Relaxed structures from a DFT study of the reaction O-H* + O-Co(C5H5)* → (O)2Co* + CpH (later ligand exchange; following O-H* + CoCp2 → O-Co(C5H5)* + CpH; the grafted Co is bonded to one O and two OH of the surface) on hydroxylated α-Al2O3(0001), with 15.3 bridging OH per nm²

They can include metastable forms and reference structures, such as a clean host or a free molecule. Learned potentials proposed many of the starting structures, and made any amorphous part.

A slab (Al49CoH19O84, net moment 3 μB), relaxed in r2SCAN+rVV10 with the first 35 atoms held:
153
Lattice="12.5758 0 0 -6.2879 10.891 0 0 0 25" pbc="T T F"
Al 0.001 0 6
Al 8.085 1.556 6
Al 3.594 3.112 6
Al -0.897 4.668 6
Al 7.187 6.224 6
Al 2.696 7.78 6
Al -1.796 9.335 6
O 11.002 0.59 6.137
O 1.299 1.069 6.137
O 3.871 1.453 6.137
O 6.511 2.146 6.137
O 9.383 2.625 6.137
O -0.621 3.009 6.137
O 2.019 3.702 6.137
O 4.892 4.181 6.137
O 7.464 4.565 6.137
O -2.472 5.258 6.137
O 0.401 5.737 6.137
O 2.972 6.121 6.137
O 5.612 6.814 6.137
O -4.091 7.293 6.137
O -1.519 7.677 6.137
O 1.121 8.369 6.137
O 3.994 8.848 6.137
O 6.565 9.233 6.137
O -3.37 9.925 6.137
O -0.498 10.404 6.137
O 2.074 10.788 6.137
Al 5.39 1.038 7.002
Al 0.899 2.594 7.002
Al 8.984 4.149 7.002
Al 4.492 5.705 7.002
Al 0.001 7.261 7.002
Al -4.49 8.817 7.002
Al 3.594 10.373 7.002
Al 2.696 0.518 7.281
Al 10.78 2.073 7.281
Al 6.291 3.63 7.281
Al 1.796 5.188 7.279
Al -2.694 6.744 7.279
Al 5.391 8.298 7.283
Al 0.899 9.856 7.281
O 4.275 0.07 8.281
O 6.79 0.561 8.277
O 9.602 0.933 8.278
O -0.213 1.617 8.281
O 2.298 2.117 8.28
O 5.109 2.493 8.281
O 7.87 3.176 8.281
O 10.381 3.668 8.274
O 0.615 4.044 8.282
O 3.377 4.732 8.284
O 5.889 5.225 8.282
O 8.7 5.599 8.278
O -1.12 6.29 8.269
O 1.402 6.785 8.278
O 4.205 7.153 8.284
O 6.971 7.842 8.281
O -3.092 8.339 8.278
O -0.287 8.715 8.277
O 2.48 9.402 8.279
O 4.994 9.891 8.278
O -4.773 10.267 8.279
Al 3.6 3.107 9.146
Al -0.91 4.669 9.146
Al 8.09 1.553 9.155
Al 7.192 6.221 9.152
Al 2.694 7.789 9.161
Al -1.8 9.341 9.16
Al -6.284 10.883 9.152
Al 5.395 1.038 9.615
Al 0.894 2.583 9.609
Al 8.979 4.144 9.614
Al 4.494 5.709 9.609
Al -0.009 7.283 9.594
Al -4.486 8.813 9.615
Al 3.594 10.368 9.615
O 0.18 5.641 10.421
O 8.366 0.127 10.457
O 11.195 0.469 10.469
O 1.125 0.961 10.468
O 3.873 1.684 10.462
O 6.699 2.042 10.466
O 9.201 2.518 10.469
O -0.623 3.219 10.457
O 2.213 3.596 10.469
O 4.696 4.088 10.489
O 7.462 4.788 10.464
O -2.29 5.129 10.47
O 2.964 6.329 10.473
O 5.797 6.7 10.471
O 8.305 7.183 10.468
O -1.519 7.889 10.462
O 1.304 8.262 10.461
O 3.809 8.731 10.465
O 6.57 9.452 10.464
O -3.177 9.803 10.47
O -0.683 10.298 10.461
Al 1.725 5.201 11.26
Al 2.716 0.505 11.383
Al 10.784 2.057 11.39
Al 6.298 3.632 11.391
Al -2.681 6.726 11.387
Al 5.389 8.294 11.387
Al 0.909 9.876 11.394
Al -0.006 0.016 11.725
Al 8.071 1.58 11.734
Al 3.577 3.129 11.722
Al -0.907 4.634 11.738
Al 7.173 6.246 11.723
Al -1.778 9.331 11.741
Al 2.653 7.777 11.757
O 6.923 0.471 12.581
H 4.859 0.566 12.642
O 9.614 1.086 12.561
O -0.408 1.537 12.628
O 2.47 2.005 12.63
O 5.117 2.669 12.568
O 7.67 3.106 12.631
O 10.537 3.524 12.622
O 0.648 4.258 12.565
O 6.048 5.117 12.617
O 8.713 5.763 12.572
O -1.318 6.168 12.627
H -0.477 6.647 12.61
O 1.484 6.718 12.635
O 4.216 7.305 12.574
O 6.769 7.765 12.629
O -2.909 8.204 12.619
H 7.518 8.385 12.648
O -0.235 8.986 12.626
O 2.295 9.334 12.606
O 5.153 9.773 12.61
H 3.05 9.944 12.626
O -4.751 10.432 12.568
O -2.205 10.871 12.611
H 0.334 2.167 12.662
H 8.422 3.721 12.656
O 3.215 4.673 12.711
H 3.946 5.326 12.679
H 0.214 8.165 12.866
H 7.165 0.097 13.43
H 2.908 1.675 13.419
H -1.623 3.244 13.441
H 6.455 4.824 13.436
H -2.502 7.941 13.448
H 5.548 9.486 13.437
H 9.78 1.317 13.474
H 5.308 2.885 13.479
H 8.875 6.044 13.473
H 4.354 7.597 13.476
H -4.582 10.684 13.475
Co 1.629 5.252 13.761

A slab (Al49CoH19O84, net moment 3 μB), relaxed in r2SCAN+rVV10 with the first 35 atoms held:
153
Lattice="12.5758 0 0 -6.2879 10.891 0 0 0 25" pbc="T T F"
Al 0.001 0 6
Al 8.085 1.556 6
Al 3.594 3.112 6
Al -0.897 4.668 6
Al 7.187 6.224 6
Al 2.696 7.78 6
Al -1.796 9.335 6
O 11.002 0.59 6.137
O 1.299 1.069 6.137
O 3.871 1.453 6.137
O 6.511 2.146 6.137
O 9.383 2.625 6.137
O -0.621 3.009 6.137
O 2.019 3.702 6.137
O 4.892 4.181 6.137
O 7.464 4.565 6.137
O -2.472 5.258 6.137
O 0.401 5.737 6.137
O 2.972 6.121 6.137
O 5.612 6.814 6.137
O -4.091 7.293 6.137
O -1.519 7.677 6.137
O 1.121 8.369 6.137
O 3.994 8.848 6.137
O 6.565 9.233 6.137
O -3.37 9.925 6.137
O -0.498 10.404 6.137
O 2.074 10.788 6.137
Al 5.39 1.038 7.002
Al 0.899 2.594 7.002
Al 8.984 4.149 7.002
Al 4.492 5.705 7.002
Al 0.001 7.261 7.002
Al -4.49 8.817 7.002
Al 3.594 10.373 7.002
Al 2.695 0.52 7.28
Al 10.779 2.075 7.28
Al 6.288 3.631 7.281
Al 1.798 5.186 7.281
Al -2.695 6.742 7.28
Al 5.39 8.299 7.282
Al 0.9 9.856 7.28
O 4.279 0.067 8.284
O 6.789 0.559 8.282
O 9.6 0.934 8.277
O -0.215 1.619 8.281
O 2.299 2.111 8.273
O 5.109 2.488 8.28
O 7.867 3.176 8.28
O 10.38 3.67 8.276
O 0.611 4.048 8.28
O 3.375 4.731 8.284
O 5.889 5.226 8.275
O 8.699 5.6 8.275
O -1.115 6.292 8.281
O 1.398 6.788 8.28
O 4.204 7.155 8.28
O 6.971 7.846 8.276
O -3.088 8.34 8.277
O -0.282 8.715 8.284
O 2.476 9.402 8.283
O 4.993 9.896 8.278
O -4.772 10.268 8.278
Al 7.184 6.223 9.144
Al -1.797 9.338 9.147
Al 8.09 1.557 9.151
Al 3.598 3.1 9.157
Al -0.906 4.665 9.155
Al 2.696 7.785 9.159
Al -6.284 10.885 9.159
Al 5.391 1.041 9.619
Al 0.884 2.578 9.603
Al 8.978 4.15 9.612
Al 4.489 5.708 9.613
Al -0.001 7.273 9.602
Al -4.493 8.824 9.609
Al 3.602 10.376 9.613
O 2.199 3.565 10.442
O 8.303 7.186 10.446
O 8.368 0.129 10.457
O 11.19 0.484 10.47
O 1.117 0.965 10.468
O 3.879 1.681 10.474
O 6.692 2.036 10.476
O 9.195 2.525 10.467
O -0.622 3.237 10.459
O 4.697 4.081 10.468
O 7.458 4.789 10.458
O -2.284 5.144 10.463
O 0.21 5.653 10.466
O 2.946 6.345 10.459
O 5.801 6.705 10.457
O -1.515 7.898 10.475
O 1.303 8.248 10.494
O 3.814 8.742 10.457
O 6.57 9.462 10.461
O -3.176 9.819 10.463
O -0.669 10.293 10.481
Al 1.786 5.138 11.273
Al 2.705 0.532 11.389
Al 10.782 2.081 11.391
Al 6.282 3.643 11.394
Al -2.716 6.729 11.368
Al 5.409 8.301 11.409
Al 0.936 9.856 11.367
Al 12.558 0.024 11.739
Al 8.059 1.587 11.724
Al -0.903 4.691 11.749
Al 7.169 6.254 11.71
Al 2.757 7.788 11.747
Al -1.813 9.351 11.71
Al 3.57 3.186 11.758
O 6.949 0.423 12.617
H 4.839 0.602 12.648
O 9.597 1.111 12.572
O -0.422 1.553 12.629
O 2.468 2.005 12.63
O 5.109 2.679 12.588
O 7.65 3.105 12.631
O -2.046 3.559 12.614
O 0.587 4.286 12.629
O 3.132 4.719 12.575
O 6.029 5.144 12.591
O 8.694 5.755 12.551
O -1.392 6.21 12.637
O 4.273 7.369 12.596
O 6.808 7.782 12.601
O -2.959 8.234 12.582
H 7.563 8.391 12.612
O -0.267 8.834 12.629
O 2.294 9.329 12.599
O 5.129 9.784 12.586
H 3.052 9.937 12.645
O -4.754 10.451 12.566
O -2.193 10.867 12.634
H 0.311 2.192 12.67
H 8.4 3.723 12.658
H 4.432 6.414 12.68
H -0.765 6.938 12.667
O 1.616 6.77 12.791
H 0.851 7.359 12.898
H 7.4 0.144 13.419
H 2.893 1.686 13.43
H -1.614 3.287 13.428
H 5.374 9.421 13.44
H 9.77 1.385 13.472
H 5.296 2.961 13.483
H 6.369 4.906 13.456
H 8.883 5.991 13.457
H -2.656 7.975 13.453
H -0.185 9.287 13.472
H -4.606 10.689 13.48
Co 1.764 5.057 13.784

A slab (Al49CoH19O84, net moment 3 μB), relaxed in r2SCAN+rVV10 with the first 35 atoms held:
153
Lattice="12.5758 0 0 -6.2879 10.891 0 0 0 25" pbc="T T F"
Al 0.001 0 6
Al 8.085 1.556 6
Al 3.594 3.112 6
Al -0.897 4.668 6
Al 7.187 6.224 6
Al 2.696 7.78 6
Al -1.796 9.335 6
O 11.002 0.59 6.137
O 1.299 1.069 6.137
O 3.871 1.453 6.137
O 6.511 2.146 6.137
O 9.383 2.625 6.137
O -0.621 3.009 6.137
O 2.019 3.702 6.137
O 4.892 4.181 6.137
O 7.464 4.565 6.137
O -2.472 5.258 6.137
O 0.401 5.737 6.137
O 2.972 6.121 6.137
O 5.612 6.814 6.137
O -4.091 7.293 6.137
O -1.519 7.677 6.137
O 1.121 8.369 6.137
O 3.994 8.848 6.137
O 6.565 9.233 6.137
O -3.37 9.925 6.137
O -0.498 10.404 6.137
O 2.074 10.788 6.137
Al 5.39 1.038 7.002
Al 0.899 2.594 7.002
Al 8.984 4.149 7.002
Al 4.492 5.705 7.002
Al 0.001 7.261 7.002
Al -4.49 8.817 7.002
Al 3.594 10.373 7.002
Al 2.698 0.52 7.282
Al 10.78 2.077 7.28
Al 6.286 3.631 7.28
Al 1.797 5.187 7.285
Al -2.693 6.743 7.279
Al 5.39 8.296 7.282
Al 0.899 9.852 7.28
O 4.278 0.063 8.275
O 6.793 0.557 8.273
O 9.602 0.933 8.284
O -0.22 1.619 8.286
O 2.292 2.111 8.285
O 5.105 2.487 8.276
O 7.87 3.178 8.276
O 10.385 3.67 8.28
O 0.61 4.04 8.282
O 3.376 4.73 8.282
O 5.89 5.226 8.275
O 8.698 5.601 8.277
O -1.116 6.29 8.274
O 1.4 6.783 8.276
O 4.208 7.157 8.28
O 6.97 7.848 8.279
O -3.093 8.34 8.275
O -0.281 8.712 8.274
O 2.483 9.401 8.284
O 4.994 9.899 8.286
O -4.774 10.271 8.281
Al 0.007 0.002 9.14
Al 8.082 1.555 9.139
Al 7.182 6.223 9.147
Al -1.792 9.336 9.149
Al 3.594 3.108 9.165
Al -0.896 4.674 9.154
Al 2.696 7.772 9.158
Al 5.386 1.033 9.611
Al 0.903 2.596 9.62
Al 8.979 4.161 9.603
Al 4.479 5.696 9.618
Al 0.003 7.264 9.61
Al -4.48 8.817 9.609
Al 3.59 10.367 9.612
O 0.207 5.632 10.449
O 8.371 0.124 10.472
O 11.176 0.479 10.508
O 1.092 0.964 10.497
O 3.874 1.666 10.456
O 6.7 2.032 10.454
O 9.19 2.526 10.457
O -0.623 3.208 10.487
O 2.197 3.591 10.477
O 4.709 4.067 10.462
O 7.463 4.787 10.46
O -2.286 5.142 10.462
O 2.969 6.345 10.467
O 5.796 6.695 10.464
O 8.296 7.185 10.459
O -1.521 7.9 10.451
O 1.313 8.261 10.463
O 3.815 8.745 10.472
O 6.563 9.446 10.459
O -3.184 9.817 10.464
O -0.671 10.294 10.454
Al 10.743 2.092 11.349
Al 2.728 0.523 11.441
Al 6.288 3.632 11.385
Al 1.784 5.191 11.43
Al -2.696 6.743 11.377
Al 5.387 8.276 11.381
Al 0.903 9.844 11.389
Al 8.041 1.568 11.7
Al 3.593 3.093 11.747
Al -0.897 4.721 11.733
Al 7.166 6.237 11.719
Al 2.68 7.793 11.736
Al -1.807 9.341 11.711
Al 6.303 10.85 11.688
O 5.16 2.645 12.541
O 6.949 0.436 12.615
O 9.582 1.166 12.643
O 7.682 3.102 12.615
O -2.028 3.556 12.597
H 8.412 3.743 12.607
O 3.177 4.632 12.618
O 6.039 5.112 12.602
O 8.703 5.757 12.564
O -1.353 6.235 12.613
O 1.54 6.695 12.587
O 4.229 7.323 12.564
O 6.773 7.764 12.622
O -2.96 8.223 12.589
H 7.541 8.363 12.643
O -0.267 8.867 12.56
O 2.282 9.323 12.631
O 5.169 9.772 12.641
O -4.758 10.426 12.588
O -2.195 10.828 12.626
H 4.804 0.59 12.704
O -0.44 1.45 12.737
O 2.56 1.936 12.652
O 0.583 4.38 12.661
H 3.929 5.245 12.662
H -0.587 6.833 12.661
H 3.04 9.925 12.676
Co 1.025 2.721 13.105
H 7.372 0.143 13.426
H 11.57 1.082 13.426
H 9.496 1.724 13.422
H 6.404 4.82 13.44
H -2.578 7.949 13.426
H 5.627 9.401 13.402
H 5.282 2.804 13.476
H -1.716 3.449 13.498
H 8.873 6.036 13.464
H 1.732 6.34 13.456
H 4.384 7.538 13.482
H -0.125 9.143 13.465
H -4.501 10.742 13.456

A slab (Al49CoH19O84, net moment 3 μB), relaxed in r2SCAN+rVV10 with the first 35 atoms held:
153
Lattice="12.5758 0 0 -6.2879 10.891 0 0 0 25" pbc="T T F"
Al 0.001 0 6
Al 8.085 1.556 6
Al 3.594 3.112 6
Al -0.897 4.668 6
Al 7.187 6.224 6
Al 2.696 7.78 6
Al -1.796 9.335 6
O 11.002 0.59 6.137
O 1.299 1.069 6.137
O 3.871 1.453 6.137
O 6.511 2.146 6.137
O 9.383 2.625 6.137
O -0.621 3.009 6.137
O 2.019 3.702 6.137
O 4.892 4.181 6.137
O 7.464 4.565 6.137
O -2.472 5.258 6.137
O 0.401 5.737 6.137
O 2.972 6.121 6.137
O 5.612 6.814 6.137
O -4.091 7.293 6.137
O -1.519 7.677 6.137
O 1.121 8.369 6.137
O 3.994 8.848 6.137
O 6.565 9.233 6.137
O -3.37 9.925 6.137
O -0.498 10.404 6.137
O 2.074 10.788 6.137
Al 5.39 1.038 7.002
Al 0.899 2.594 7.002
Al 8.984 4.149 7.002
Al 4.492 5.705 7.002
Al 0.001 7.261 7.002
Al -4.49 8.817 7.002
Al 3.594 10.373 7.002
Al 2.695 0.518 7.281
Al 10.78 2.075 7.281
Al 6.29 3.631 7.28
Al 1.796 5.187 7.28
Al -2.694 6.743 7.281
Al 5.391 8.298 7.283
Al 0.898 9.854 7.28
O 4.276 0.066 8.278
O 6.79 0.558 8.275
O 9.598 0.931 8.277
O -0.216 1.621 8.281
O 2.297 2.115 8.278
O 5.107 2.489 8.278
O 7.87 3.178 8.279
O 10.383 3.67 8.278
O 0.614 4.044 8.28
O 3.379 4.733 8.28
O 5.891 5.227 8.281
O 8.7 5.601 8.278
O -1.116 6.29 8.277
O 1.4 6.781 8.278
O 4.207 7.154 8.284
O 6.969 7.846 8.282
O -3.094 8.341 8.278
O -0.284 8.713 8.277
O 2.481 9.398 8.281
O 4.993 9.893 8.28
O -4.776 10.27 8.28
Al 8.088 1.553 9.147
Al 3.593 3.111 9.139
Al 0.002 0.002 9.152
Al -0.899 4.668 9.158
Al 7.191 6.226 9.152
Al 2.694 7.775 9.153
Al -1.799 9.338 9.152
Al 5.392 1.032 9.61
Al 0.9 2.596 9.613
Al 8.984 4.151 9.609
Al 4.491 5.702 9.615
Al -0.007 7.269 9.607
Al -4.489 8.824 9.617
Al 3.591 10.366 9.61
O 8.363 0.114 10.463
O 11.182 0.471 10.466
O 1.106 0.97 10.477
O 3.869 1.665 10.453
O 6.704 2.031 10.459
O 9.197 2.517 10.46
O -0.621 3.225 10.469
O 2.213 3.603 10.465
O 4.715 4.071 10.471
O 7.467 4.79 10.463
O -2.289 5.14 10.469
O 0.199 5.635 10.451
O 2.973 6.331 10.476
O 5.796 6.697 10.475
O 8.296 7.187 10.464
O -1.524 7.904 10.458
O 1.31 8.256 10.462
O 3.812 8.736 10.471
O 6.566 9.454 10.473
O -3.193 9.823 10.474
O -0.679 10.297 10.46
Al 2.688 0.533 11.447
Al 10.767 2.07 11.374
Al 6.317 3.632 11.384
Al 1.76 5.196 11.365
Al -2.694 6.741 11.383
Al 5.395 8.288 11.393
Al 0.899 9.845 11.386
Al 12.55 0.003 11.72
Al 8.062 1.566 11.718
Al 3.635 3.07 11.684
Al -0.914 4.687 11.747
Al 7.166 6.243 11.728
Al 2.686 7.796 11.728
Al -1.824 9.359 11.717
H 0.313 2.135 12.475
O 5.173 2.639 12.532
O 6.949 0.434 12.617
O 9.605 1.092 12.568
O -0.433 1.537 12.623
O 2.517 2.017 12.644
O 7.687 3.096 12.624
O 10.526 3.547 12.61
H 8.451 3.697 12.643
O 0.604 4.31 12.628
O 6.045 5.104 12.62
O 8.706 5.765 12.568
O -1.337 6.223 12.617
O 1.54 6.675 12.56
H -0.582 6.834 12.64
O 4.218 7.306 12.585
O 6.768 7.765 12.633
O -2.957 8.226 12.597
O -0.282 8.878 12.568
O 2.277 9.315 12.632
O 5.141 9.768 12.62
O -4.783 10.466 12.609
O -2.219 10.862 12.626
H 4.794 0.612 12.681
O 3.17 4.579 12.67
H 7.526 8.373 12.665
H 3.026 9.934 12.654
H 3.9 5.212 12.815
H 7.37 0.138 13.428
H -1.643 3.279 13.438
H 6.465 4.798 13.428
H -2.575 7.953 13.434
H 5.567 9.486 13.434
H 9.755 1.388 13.465
H 5.337 2.774 13.463
H 8.883 6.025 13.471
H 1.684 6.407 13.466
H 4.368 7.617 13.477
H -0.143 9.182 13.465
H -4.599 10.862 13.464
Co 1.762 3.36 13.609
